Relaxed surfaces of Fe3Ti4Co (R-3m)

Miller indices refer to the conventional cell with roughly a = 4.2 Å, c = 20.4 Å. A slab's termination, or an adsorbate's site, needn't be the most stable one. Unless it was free, the lattice is the bulk crystal's, which may come from another functional.

A (0001) slab (4 Co, 12 Fe and 16 Ti atoms, net moment 6.2 μB), relaxed in r2SCAN:
32
Lattice="4.1932 0 0 0 7.2629 0 0 0 28.4034" pbc="T T F"
Co 0 7.251 7.652
Ti 2.097 1.312 8.153
Ti 0 4.715 8.156
Fe 2.097 6.091 8.947
Fe 0 2.38 9.096
Ti 2.097 3.643 9.855
Ti 0 7.255 9.939
Fe 2.097 1.21 10.732
Fe 0 4.835 10.703
Ti 0 2.427 11.62
Ti 2.097 6.044 11.619
Fe 2.097 3.632 12.492
Fe 0 7.259 12.514
Ti 2.097 1.211 13.328
Ti 0 4.84 13.327
Co 0 2.423 14.209
Co 2.097 6.05 14.195
Ti 2.097 3.634 15.076
Ti 0 7.262 15.075
Fe 2.097 1.215 15.889
Fe 0 4.841 15.911
Ti 0 2.43 16.785
Ti 2.097 6.047 16.784
Fe 0 0 17.671
Fe 2.097 3.638 17.7
Ti 2.097 1.218 18.465
Ti 0 4.83 18.548
Fe 2.097 6.093 19.308
Fe 0 2.382 19.457
Ti 2.097 3.758 20.247
Ti 0 7.162 20.25
Co 2.097 1.223 20.752

A (0001) slab (2 Co, 6 Fe and 8 Ti atoms, net moment 4.2 μB), relaxed in r2SCAN with the first 6 atoms held:
16
Lattice="4.1932 0 0 -2.0966 3.6314 0 0 0 27.5687" pbc="T T F"
Fe 0 2.421 11.648
Ti 0 0 12.492
Fe 2.097 1.21 13.367
Ti 0 2.421 14.202
Co 0 0 15.074
Ti 2.097 1.21 15.947
Ti 0 0 7.473
Co 2.097 1.21 8.332
Ti 0 2.421 9.052
Fe 0 0 9.858
Ti 2.097 1.21 10.81
Fe 0 2.421 16.83
Ti 0 0 17.675
Fe 2.097 1.21 18.676
Ti 0 2.421 19.394
Fe 0 0 20.064

A (11-20) slab (5 Co, 15 Fe and 20 Ti atoms, net moment 11 μB), relaxed in r2SCAN:
40
Lattice="7.2668 0 0 -2.4196 6.848 0 0 0 23.0864" pbc="T T F"
Ti 2.412 0.866 7.277
Fe 4.86 1.698 7.332
Ti 0.009 2.565 7.283
Ti 4.838 4.283 7.283
Fe -0.013 5.15 7.332
Ti 2.435 5.982 7.277
Fe 0 0 7.36
Co 2.424 3.424 7.469
Co 3.633 0 9.406
Ti 6.063 0.859 9.448
Fe 1.215 1.708 9.419
Ti 3.64 2.575 9.429
Fe -1.21 3.424 9.397
Ti 1.207 4.273 9.429
Fe 3.632 5.14 9.419
Ti -1.216 5.989 9.448
Fe 0 0 11.543
Ti 2.414 0.852 11.543
Fe 4.837 1.706 11.543
Ti -0.009 2.566 11.543
Co 2.424 3.424 11.543
Ti 4.856 4.282 11.543
Fe 0.01 5.142 11.543
Ti 2.433 5.996 11.543
Ti 6.063 0.859 13.639
Ti -1.216 5.989 13.639
Co 3.633 0 13.681
Fe 1.215 1.708 13.668
Ti 3.64 2.575 13.657
Fe -1.21 3.424 13.689
Ti 1.207 4.273 13.657
Fe 3.632 5.14 13.668
Co 2.424 3.424 15.617
Fe 0 0 15.727
Ti 2.412 0.866 15.81
Fe 4.86 1.698 15.755
Ti 0.009 2.565 15.803
Ti 4.838 4.283 15.803
Fe -0.013 5.15 15.755
Ti 2.435 5.982 15.81

A (01-18) slab (5 Co, 15 Fe and 20 Ti atoms, net moment 10.8 μB), relaxed in r2SCAN:
40
Lattice="4.1932 0 0 0 11.8626 0 0 0 23.1162" pbc="T T F"
Ti 0 1.513 7.306
Ti 0 4.424 7.3
Fe 2.097 5.925 7.344
Ti 0 7.408 7.296
Ti 0 10.382 7.29
Fe 2.097 8.903 7.379
Fe 2.097 11.858 7.365
Co 2.097 2.958 7.496
Co 0 0.007 9.42
Fe 0 2.964 9.431
Fe 0 5.933 9.413
Fe 0 8.905 9.439
Ti 2.097 10.377 9.446
Ti 2.097 1.499 9.463
Ti 2.097 4.454 9.453
Ti 2.097 7.411 9.452
Ti 0 4.446 11.549
Fe 2.097 11.857 11.548
Ti 0 1.493 11.567
Fe 2.097 2.969 11.558
Fe 2.097 5.944 11.568
Ti 0 7.409 11.553
Co 2.097 8.901 11.558
Ti 0 10.392 11.563
Fe 0 0.006 13.703
Ti 2.097 1.484 13.663
Fe 0 2.974 13.685
Ti 2.097 4.44 13.653
Co 0 5.932 13.696
Ti 2.097 7.424 13.67
Fe 0 8.896 13.677
Ti 2.097 10.39 13.664
Co 2.097 2.98 15.62
Fe 2.097 8.898 15.737
Fe 2.097 0.013 15.772
Ti 0 1.515 15.816
Ti 0 4.426 15.81
Fe 2.097 5.943 15.752
Ti 0 7.419 15.827
Ti 0 10.394 15.82

A (01-15) slab (8 Co, 24 Fe and 32 Ti atoms, net moment 16.9 μB), relaxed in r2SCAN:
64
Lattice="8.3864 0 0 2.0966 9.1421 0 0 0 25.5866" pbc="T T F"
Fe 2.097 8.846 7.39
Ti 4.416 7.778 7.757
Ti 8.161 7.779 7.756
Fe 2.103 6.426 7.972
Fe 6.285 6.202 8.157
Ti 4.206 4.789 8.317
Ti 8.373 4.811 8.307
Co 2.103 3.427 8.798
Co 6.282 3.409 8.827
Ti 4.192 1.864 8.923
Ti 8.389 1.92 8.946
Fe 2.084 0.482 9.41
Fe 6.302 0.491 9.407
Ti 2.097 8.183 9.74
Ti 6.29 8.208 9.79
Fe 4.198 6.739 10.021
Fe 8.381 6.742 10.016
Ti 2.097 5.296 10.383
Ti 6.29 5.29 10.42
Fe 4.19 3.843 10.7
Fe 8.39 3.852 10.707
Ti 2.101 2.423 11.054
Ti 6.286 2.418 11.065
Co 4.193 0.997 11.402
Co 8.387 0.99 11.406
Ti 4.186 8.657 11.788
Ti 8.394 8.658 11.787
Fe 2.095 7.221 12.131
Fe 6.292 7.229 12.143
Ti 4.19 5.76 12.45
Ti 8.39 5.762 12.453
Fe 2.098 4.336 12.778
Fe 6.289 4.332 12.809
Ti 4.197 2.908 13.136
Ti 8.383 2.905 13.134
Fe 2.095 1.438 13.443
Fe 6.292 1.446 13.455
Ti 4.201 0.011 13.799
Ti 8.379 0.01 13.8
Co 4.194 7.671 14.185
Co 8.386 7.677 14.181
Ti 2.1 6.249 14.522
Ti 6.286 6.244 14.532
Fe 4.197 4.824 14.886
Fe 8.383 4.815 14.88
Ti 2.097 3.378 15.166
Ti 6.29 3.371 15.204
Fe 4.188 1.928 15.566
Fe 8.392 1.925 15.57
Ti 2.097 0.46 15.796
Ti 6.289 0.485 15.847
Fe 2.085 8.176 16.179
Fe 6.302 8.186 16.177
Ti 8.384 6.747 16.64
Ti 4.194 6.803 16.664
Co 6.284 5.241 16.789
Co 2.104 5.259 16.76
Ti 4.181 3.878 17.27
Ti 8.399 3.857 17.279
Fe 2.101 2.465 17.43
Fe 6.283 2.242 17.615
Ti 0.226 0.888 17.831
Ti 3.971 0.89 17.829
Fe 8.386 8.963 18.197

A (10-10) slab (9 Co, 27 Fe and 36 Ti atoms, net moment 20.8 μB), relaxed in r2SCAN:
72
Lattice="4.1932 0 0 0 20.5551 0 0 0 24.3838" pbc="T T F"
Ti 0 2.611 7.28
Ti 0 7.748 7.323
Ti 0 12.851 7.388
Ti 0 18.039 7.389
Fe 0 0.07 7.457
Fe 0 5.198 7.457
Fe 0 15.471 7.472
Co 0 10.311 7.559
Fe 2.097 1.739 8.473
Ti 2.097 4.29 8.509
Fe 2.097 6.864 8.482
Ti 2.097 9.442 8.497
Ti 2.097 14.566 8.539
Ti 2.097 19.719 8.514
Fe 2.097 12.003 8.559
Co 2.097 17.142 8.563
Ti 0 0.849 9.741
Co 0 3.405 9.723
Fe 0 8.538 9.719
Fe 0 13.667 9.729
Fe 0 18.808 9.708
Ti 0 5.996 9.754
Ti 0 11.13 9.785
Ti 0 16.243 9.762
Ti 2.097 2.558 10.967
Fe 2.097 5.122 10.969
Ti 2.097 7.7 10.974
Co 2.097 10.267 10.986
Ti 2.097 12.854 10.998
Fe 2.097 15.403 10.978
Ti 2.097 17.988 10.965
Fe 2.097 20.539 10.95
Fe 0 1.723 12.174
Ti 0 4.299 12.177
Fe 0 6.852 12.192
Ti 0 9.404 12.206
Fe 0 11.98 12.21
Ti 0 14.547 12.206
Co 0 17.129 12.192
Ti 0 19.711 12.178
Ti 2.097 0.849 13.386
Co 2.097 3.437 13.398
Ti 2.097 6.004 13.409
Fe 2.097 8.582 13.415
Ti 2.097 11.146 13.417
Fe 2.097 13.719 13.434
Ti 2.097 16.27 13.419
Fe 2.097 18.855 13.405
Ti 0 2.573 14.599
Ti 0 7.708 14.629
Ti 0 12.855 14.642
Ti 0 18.016 14.622
Fe 0 0.037 14.654
Fe 0 5.165 14.665
Co 0 10.299 14.661
Fe 0 15.451 14.676
Fe 2.097 1.7 15.824
Co 2.097 17.116 15.82
Ti 2.097 19.692 15.845
Ti 2.097 4.262 15.887
Fe 2.097 6.839 15.901
Ti 2.097 9.414 15.875
Fe 2.097 11.964 15.911
Ti 2.097 14.54 15.869
Co 0 3.392 16.825
Fe 0 8.505 16.927
Fe 0 13.633 16.927
Fe 0 18.788 16.911
Ti 0 0.852 16.996
Ti 0 16.22 16.995
Ti 0 5.956 17.061
Ti 0 11.093 17.104

A (12-38) slab (9 Co, 27 Fe and 36 Ti atoms, net moment 21.1 μB), relaxed in r2SCAN:
72
Lattice="8.3899 0 0 4.1984 10.2719 0 0 0 24.4004" pbc="T T F"
Ti 2.115 0.86 7.334
Ti 6.277 0.814 7.356
Ti 6.303 5.937 7.383
Ti 10.483 5.957 7.366
Fe 6.31 3.371 7.469
Fe 6.291 8.517 7.481
Fe 10.5 8.51 7.466
Co 2.092 3.377 7.557
Fe 4.182 1.689 8.527
Fe 8.406 1.694 8.527
Ti 4.186 4.259 8.515
Ti 8.404 4.255 8.519
Fe 4.19 6.837 8.507
Ti 4.202 9.418 8.526
Ti 8.393 9.4 8.542
Co 8.4 6.827 8.56
Co 2.101 0.031 9.747
Fe 6.291 0.031 9.722
Fe 6.298 5.167 9.727
Fe 10.49 5.17 9.717
Ti 2.112 2.576 9.786
Ti 6.286 2.577 9.759
Ti 6.283 7.716 9.76
Ti 10.504 7.724 9.768
Ti 4.206 0.862 10.996
Ti 8.383 0.856 10.985
Fe 4.197 3.44 10.975
Co 8.394 3.437 10.98
Ti 4.189 5.991 10.981
Ti 8.406 6.008 10.973
Fe 4.207 8.581 10.987
Fe 8.387 8.573 10.975
Fe 2.094 1.709 12.2
Fe 6.303 1.717 12.2
Ti 2.109 4.286 12.206
Ti 6.288 4.278 12.194
Co 6.298 6.849 12.2
Fe 10.492 6.849 12.2
Ti 6.307 9.42 12.206
Ti 10.486 9.413 12.195
Ti 4.191 2.565 13.404
Ti 8.403 2.571 13.416
Fe 4.208 5.125 13.425
Fe 8.388 5.117 13.413
Ti 4.189 7.691 13.428
Ti 8.406 7.707 13.419
Co 4.201 10.261 13.421
Fe 8.398 10.258 13.426
Ti 2.111 0.849 14.642
Ti 6.284 0.85 14.614
Ti 6.312 5.982 14.641
Ti 10.481 5.975 14.633
Fe 2.105 3.395 14.678
Co 6.296 3.395 14.654
Fe 6.297 8.531 14.673
Fe 10.495 8.529 14.683
Co 4.195 6.871 15.841
Fe 4.215 1.738 15.873
Fe 8.38 1.733 15.873
Ti 4.202 4.298 15.859
Ti 8.393 4.281 15.874
Fe 8.405 6.862 15.893
Ti 4.191 9.444 15.881
Ti 8.409 9.439 15.885
Co 6.305 0.05 16.843
Fe 2.087 0.055 16.931
Fe 6.304 5.182 16.92
Fe 10.485 5.188 16.934
Ti 2.12 2.613 17.044
Ti 10.502 7.742 17.035
Ti 6.292 7.761 17.017
Ti 6.282 2.566 17.067

A (01-12) slab (3 Co, 9 Fe and 12 Ti atoms, net moment 7.4 μB), relaxed in r2SCAN:
24
Lattice="4.1932 0 0 0 7.2668 0 0 0 24.9757" pbc="T T F"
Fe 0 4.904 7.553
Ti 0 0.18 8.199
Ti 2.097 3.48 8.216
Fe 2.097 6.04 8.913
Co 0 2.439 9.166
Ti 2.097 1.183 9.894
Ti 0 4.865 9.895
Fe 0 0.015 10.705
Fe 2.097 3.625 10.727
Ti 2.097 6.04 11.616
Ti 0 2.443 11.65
Co 2.097 1.214 12.488
Fe 0 4.847 12.488
Ti 0 7.251 13.326
Ti 2.097 3.654 13.36
Fe 2.097 6.069 14.249
Fe 0 2.412 14.27
Ti 2.097 1.244 15.081
Ti 0 4.829 15.08
Co 0 7.256 15.81
Fe 2.097 3.655 16.063
Ti 0 2.247 16.777
Ti 2.097 6.214 16.76
Fe 0 4.791 17.423

A (1 0 -1 16) slab (9 Co, 27 Fe and 36 Ti atoms, net moment 21.9 μB), relaxed in r2SCAN:
72
Lattice="4.1932 0 0 0 20.5439 0 0 0 24.4195" pbc="T T F"
Ti 0 11.083 7.33
Ti 0 16.196 7.323
Ti 0 0.89 7.369
Ti 0 5.961 7.417
Fe 0 18.732 7.389
Fe 0 8.53 7.502
Fe 0 13.628 7.5
Co 0 3.407 7.569
Fe 2.097 1.699 8.546
Ti 2.097 4.249 8.519
Ti 2.097 9.39 8.548
Fe 2.097 11.963 8.51
Ti 2.097 14.556 8.532
Fe 2.097 17.124 8.501
Ti 2.097 19.704 8.524
Co 2.097 6.824 8.571
Fe 0 0.039 9.717
Fe 0 5.18 9.725
Fe 0 15.447 9.739
Ti 0 2.588 9.799
Ti 0 7.72 9.793
Co 0 10.299 9.755
Ti 0 12.851 9.762
Ti 0 17.997 9.771
Ti 2.097 0.872 10.991
Fe 2.097 3.447 10.985
Ti 2.097 5.998 10.99
Fe 2.097 8.58 10.982
Ti 2.097 11.124 11.007
Co 2.097 13.71 10.991
Ti 2.097 16.279 10.984
Fe 2.097 18.853 10.992
Fe 0 1.718 12.22
Ti 0 4.296 12.201
Fe 0 6.853 12.21
Ti 0 9.41 12.218
Fe 0 11.987 12.2
Ti 0 14.545 12.219
Co 0 17.125 12.21
Ti 0 19.704 12.201
Ti 2.097 2.581 13.413
Fe 2.097 5.125 13.437
Ti 2.097 7.707 13.429
Fe 2.097 10.258 13.435
Ti 2.097 12.834 13.428
Fe 2.097 15.397 13.428
Ti 2.097 17.97 13.435
Co 2.097 20.539 13.429
Ti 0 5.985 14.626
Ti 0 11.117 14.62
Ti 0 16.252 14.648
Ti 0 0.854 14.657
Co 0 3.406 14.664
Fe 0 8.525 14.695
Fe 0 13.666 14.703
Fe 0 18.802 14.681
Co 2.097 6.882 15.849
Fe 2.097 1.742 15.91
Ti 2.097 4.315 15.872
Ti 2.097 9.457 15.901
Fe 2.097 12.006 15.874
Ti 2.097 14.545 15.896
Fe 2.097 17.125 15.919
Ti 2.097 19.693 15.888
Fe 0 0.077 16.92
Fe 0 5.175 16.918
Co 0 10.299 16.851
Ti 0 7.744 17.002
Fe 0 15.517 17.03
Ti 0 2.622 17.089
Ti 0 12.815 17.051
Ti 0 18.053 17.096

A (10-11) slab (6 Co, 18 Fe and 24 Ti atoms, net moment 14.8 μB), relaxed in r2SCAN:
48
Lattice="4.1932 0 0 0 13.9156 0 0 0 25.4282" pbc="T T F"
Co 0 10.378 7.542
Ti 2.097 0.573 7.811
Ti 0 7.682 7.777
Fe 2.097 11.946 8.164
Fe 0 5.141 8.25
Ti 0 2.513 8.691
Ti 2.097 9.476 8.704
Fe 2.097 6.965 9.044
Fe 0 0.005 9.065
Ti 2.097 4.424 9.472
Ti 0 11.391 9.618
Fe 2.097 1.861 9.945
Fe 0 8.821 9.995
Ti 0 6.313 10.437
Ti 2.097 13.271 10.492
Co 0 3.765 10.884
Co 2.097 10.734 10.959
Ti 0 1.243 11.37
Ti 2.097 8.203 11.385
Fe 2.097 5.676 11.78
Fe 0 12.645 11.846
Ti 2.097 3.15 12.232
Ti 0 10.101 12.3
Fe 2.097 0.632 12.714
Fe 0 7.59 12.714
Ti 0 5.078 13.128
Ti 2.097 12.029 13.196
Fe 0 2.534 13.583
Fe 2.097 9.503 13.648
Ti 2.097 6.976 14.043
Ti 0 0.02 14.058
Co 2.097 4.445 14.469
Co 0 11.415 14.544
Ti 2.097 1.908 14.936
Ti 0 8.866 14.991
Fe 0 6.359 15.433
Fe 2.097 13.319 15.483
Ti 0 3.788 15.81
Ti 2.097 10.755 15.957
Fe 0 1.259 16.363
Fe 2.097 8.214 16.384
Ti 2.097 5.703 16.724
Ti 0 12.666 16.737
Fe 0 10.038 17.178
Fe 2.097 3.233 17.264
Ti 2.097 0.69 17.617
Ti 0 7.497 17.651
Co 0 4.802 17.886

A (11-23) slab (12 Co, 36 Fe and 48 Ti atoms, net moment 25.1 μB), relaxed in r2SCAN:
96
Lattice="7.2629 0 0 -2.421 14.3306 0 0 0 26.7291" pbc="T T F"
Co 4.622 4.514 7.532
Ti -0.025 3.725 7.664
Ti -1.128 10.839 7.657
Fe 2.436 2.841 7.879
Fe 1.144 9.894 7.999
Ti 4.843 2.042 8.082
Ti 3.613 9.176 8.057
Fe -0.004 1.297 8.341
Fe -1.244 8.441 8.335
Ti 2.379 0.341 8.508
Ti 1.166 7.473 8.52
Fe 3.627 6.743 8.767
Fe 2.407 13.937 8.803
Ti 6.015 5.949 9.09
Ti 4.803 13.119 9.06
Co 1.177 5.104 9.39
Co -0.007 12.263 9.354
Ti 2.428 11.461 9.535
Ti 3.617 4.298 9.614
Fe 6.075 3.483 9.811
Fe 4.865 10.653 9.769
Ti 1.242 2.643 10.109
Ti 0.031 9.788 10.129
Fe 3.648 1.825 10.304
Fe 2.446 8.982 10.294
Ti 6.061 1.043 10.609
Ti 4.847 8.209 10.615
Fe 1.221 0.181 10.805
Fe 0.014 7.345 10.835
Ti 2.418 6.562 11.1
Ti 1.208 13.716 11.076
Co 3.638 12.883 11.324
Co 4.846 5.728 11.363
Ti 0.007 4.896 11.612
Ti -1.205 12.057 11.588
Fe 1.225 11.26 11.842
Fe 2.419 4.098 11.875
Ti 4.84 3.27 12.125
Ti 3.63 10.434 12.105
Fe 0.002 2.45 12.366
Fe -1.215 9.616 12.367
Ti 2.424 1.642 12.611
Ti 1.218 8.809 12.623
Fe 4.846 0.804 12.859
Fe 3.637 7.974 12.874
Ti 0.002 0.001 13.102
Ti -1.208 7.175 13.123
Co 1.212 6.347 13.377
Co -0.001 13.505 13.352
Ti 3.63 5.52 13.627
Ti 2.418 12.677 13.606
Fe 6.048 4.717 13.871
Fe 4.837 11.878 13.855
Ti 1.207 3.879 14.118
Ti -0.008 11.043 14.106
Fe 3.63 3.072 14.363
Fe 2.426 10.236 14.362
Ti 6.055 2.251 14.604
Ti 4.843 9.418 14.624
Fe 1.212 1.423 14.854
Fe -0.015 8.592 14.887
Ti 3.625 0.625 15.117
Ti 2.415 7.795 15.141
Co 4.835 6.969 15.405
Co 3.627 14.124 15.366
Ti -1.207 13.29 15.629
Ti 0.003 6.136 15.653
Fe 2.411 5.341 15.924
Fe 1.197 12.507 15.894
Ti 4.833 4.478 16.12
Ti 3.626 11.643 16.114
Fe -0.016 3.696 16.426
Fe -1.236 10.87 16.435
Ti 2.389 2.879 16.62
Ti 1.179 10.064 16.6
Fe 4.82 2.039 16.918
Fe 3.608 9.199 16.96
Ti 0.014 1.223 17.115
Ti -1.218 8.391 17.194
Co 2.454 0.417 17.339
Co 1.217 7.589 17.375
Ti 2.459 13.903 17.639
Ti 3.67 6.733 17.669
Fe 6.066 5.915 17.926
Fe 4.846 13.109 17.962
Ti 1.252 5.181 18.221
Ti 0.044 12.379 18.209
Fe 3.635 4.225 18.388
Fe 2.454 11.411 18.395
Ti 6.052 3.479 18.647
Fe 0.067 9.958 18.731
Ti 4.861 10.676 18.672
Fe 1.195 2.68 18.85
Ti 3.657 1.796 19.065
Ti 2.338 9.012 19.072
Co 6.272 1.007 19.198

A (02-21) slab (12 Co, 36 Fe and 48 Ti atoms, net moment 28.3 μB), relaxed in r2SCAN:
96
Lattice="4.1932 0 0 0 27.5135 0 0 0 25.552" pbc="T T F"
Fe 0 0.159 7.526
Ti 0 2.657 7.495
Ti 2.097 16.17 7.668
Fe 0 5.19 7.912
Fe 2.097 18.825 7.858
Ti 0 7.742 7.972
Ti 2.097 21.374 8.026
Co 0 10.305 8.417
Ti 0 12.896 8.444
Ti 2.097 26.496 8.43
Co 2.097 23.928 8.462
Fe 2.097 1.602 8.579
Fe 0 15.409 8.812
Ti 2.097 4.179 8.885
Ti 0 17.907 8.877
Fe 2.097 6.748 9.046
Fe 0 20.434 9.118
Ti 2.097 9.326 9.286
Ti 0 22.988 9.327
Fe 2.097 11.867 9.546
Fe 0 25.584 9.494
Ti 0 0.639 9.819
Ti 2.097 14.366 9.824
Co 0 3.19 10.011
Co 2.097 16.921 10.063
Ti 0 5.777 10.25
Ti 2.097 19.476 10.318
Fe 0 8.321 10.416
Fe 2.097 22.005 10.473
Ti 0 10.909 10.698
Ti 2.097 24.602 10.734
Fe 0 13.422 10.915
Fe 2.097 27.164 10.911
Ti 2.097 2.231 11.18
Ti 0 15.982 11.221
Fe 2.097 4.797 11.393
Fe 0 18.519 11.44
Ti 2.097 7.37 11.6
Ti 0 21.082 11.668
Co 2.097 9.93 11.824
Co 0 23.65 11.869
Ti 2.097 12.494 12.094
Ti 0 26.238 12.104
Fe 0 1.292 12.328
Fe 2.097 15.032 12.339
Ti 0 3.87 12.528
Ti 2.097 17.588 12.592
Fe 0 6.424 12.755
Fe 2.097 20.131 12.797
Ti 0 8.966 12.96
Ti 2.097 22.685 13.024
Fe 0 11.523 13.213
Fe 2.097 25.262 13.224
Ti 2.097 0.317 13.448
Ti 0 14.061 13.458
Co 2.097 2.905 13.683
Co 0 16.625 13.728
Ti 2.097 5.473 13.884
Ti 0 19.185 13.952
Fe 2.097 8.036 14.112
Fe 0 21.758 14.159
Ti 2.097 10.573 14.331
Ti 0 24.324 14.372
Fe 2.097 13.133 14.637
Fe 0 26.905 14.641
Ti 0 1.953 14.818
Ti 2.097 15.646 14.854
Fe 0 4.55 15.079
Fe 2.097 18.234 15.136
Ti 0 7.079 15.234
Ti 2.097 20.778 15.302
Co 0 9.634 15.489
Co 2.097 23.365 15.541
Ti 0 12.189 15.728
Ti 2.097 25.916 15.733
Fe 0 14.688 16.006
Fe 2.097 0.971 16.058
Ti 2.097 3.567 16.225
Ti 0 17.229 16.266
Fe 2.097 6.121 16.434
Fe 0 19.807 16.506
Ti 2.097 8.648 16.675
Fe 2.097 11.146 16.74
Ti 0 22.375 16.667
Fe 0 24.953 16.973
Ti 0 0.059 17.122
Co 0 2.627 17.09
Ti 2.097 13.659 17.108
Co 2.097 16.25 17.135
Ti 0 5.181 17.526
Ti 2.097 18.813 17.58
Fe 2.097 21.365 17.64
Fe 0 7.73 17.694
Ti 0 10.385 17.884
Fe 2.097 26.396 18.026
Ti 2.097 23.898 18.057

A (1 0 -1 10) slab (6 Co, 18 Fe and 24 Ti atoms, net moment 14.4 μB), relaxed in r2SCAN with the first 20 atoms held:
48
Lattice="4.1932 0 0 0 13.9094 0 0 0 25.8738" pbc="T T F"
Ti 2.097 3.171 10.902
Ti 0 10.111 10.928
Fe 2.097 5.689 11.369
Fe 0 12.649 11.359
Ti 0 1.258 11.825
Ti 2.097 8.227 11.8
Co 0 3.794 12.258
Fe 2.097 10.749 12.258
Ti 0 6.331 12.691
Ti 2.097 13.271 12.716
Fe 2.097 1.9 13.148
Fe 0 8.849 13.157
Ti 2.097 4.418 13.614
Ti 0 11.387 13.588
Fe 0 0 14.047
Co 2.097 6.955 14.047
Ti 0 2.522 14.505
Ti 2.097 9.491 14.48
Fe 0 5.06 14.936
Fe 2.097 12.009 14.946
Ti 0 3.853 7.336
Fe 0 6.242 7.879
Ti 0 8.85 8.224
Ti 2.097 1.981 8.277
Fe 2.097 4.386 8.608
Co 0 11.291 8.877
Ti 2.097 6.964 9.095
Ti 0 13.848 9.174
Fe 0 2.518 9.476
Fe 2.097 9.46 9.535
Ti 0 5.076 10.011
Ti 2.097 11.974 9.974
Co 2.097 0.619 10.413
Fe 0 7.623 10.411
Ti 2.097 0.639 15.379
Ti 0 7.63 15.408
Co 0 10.167 15.836
Fe 2.097 3.141 15.92
Ti 2.097 5.694 16.246
Ti 0 12.697 16.339
Fe 0 1.32 16.782
Fe 2.097 8.066 16.858
Ti 2.097 10.802 17.09
Ti 0 3.834 17.209
Co 2.097 13.365 17.426
Fe 0 6.449 17.749
Ti 2.097 1.921 18.059
Fe 2.097 4.838 18.452

A (11-26) slab (6 Co, 18 Fe and 24 Ti atoms, net moment 14.3 μB), relaxed in r2SCAN:
48
Lattice="7.2629 0 0 2.421 8.033 0 0 0 25.4357" pbc="T T F"
Fe 7.49 4.343 7.435
Ti 3.482 1.101 7.816
Ti 4.927 5.138 7.783
Fe 2.422 5.783 8.248
Co 1.273 1.908 8.406
Ti 6.047 2.566 8.669
Ti 7.29 6.59 8.686
Fe 3.643 3.278 9.055
Fe 4.851 7.317 9.1
Ti 0.011 0.029 9.476
Ti 1.217 4.009 9.614
Co 4.804 0.753 9.965
Fe 6.024 4.764 9.958
Ti 2.406 1.471 10.507
Ti 3.616 5.488 10.462
Fe 7.221 2.185 10.909
Fe 8.455 6.238 10.916
Ti 4.837 2.938 11.381
Ti 6.054 6.932 11.378
Fe 2.426 3.658 11.84
Co 3.62 7.672 11.802
Ti 6.052 0.38 12.252
Ti 7.264 4.376 12.268
Fe 3.636 1.088 12.713
Fe 4.837 5.128 12.723
Ti 1.21 1.84 13.168
Ti 2.421 5.836 13.184
Fe 6.047 2.558 13.596
Co 7.275 6.577 13.634
Ti 3.637 3.278 14.055
Ti 4.841 7.317 14.057
Fe 1.252 4.031 14.527
Fe 2.439 8.011 14.52
Ti 6.067 4.745 14.928
Ti 4.857 0.728 14.974
Fe 2.449 1.452 15.478
Co 3.67 5.463 15.47
Ti 7.256 2.207 15.821
Ti 8.462 6.187 15.959
Fe 6.044 6.932 16.335
Fe 4.831 2.938 16.38
Ti 3.604 7.659 16.749
Ti 2.426 3.65 16.767
Co 7.201 4.308 17.029
Fe 6.051 0.433 17.187
Ti 4.991 5.115 17.62
Ti 3.546 1.078 17.652
Fe 0.983 1.873 18.001
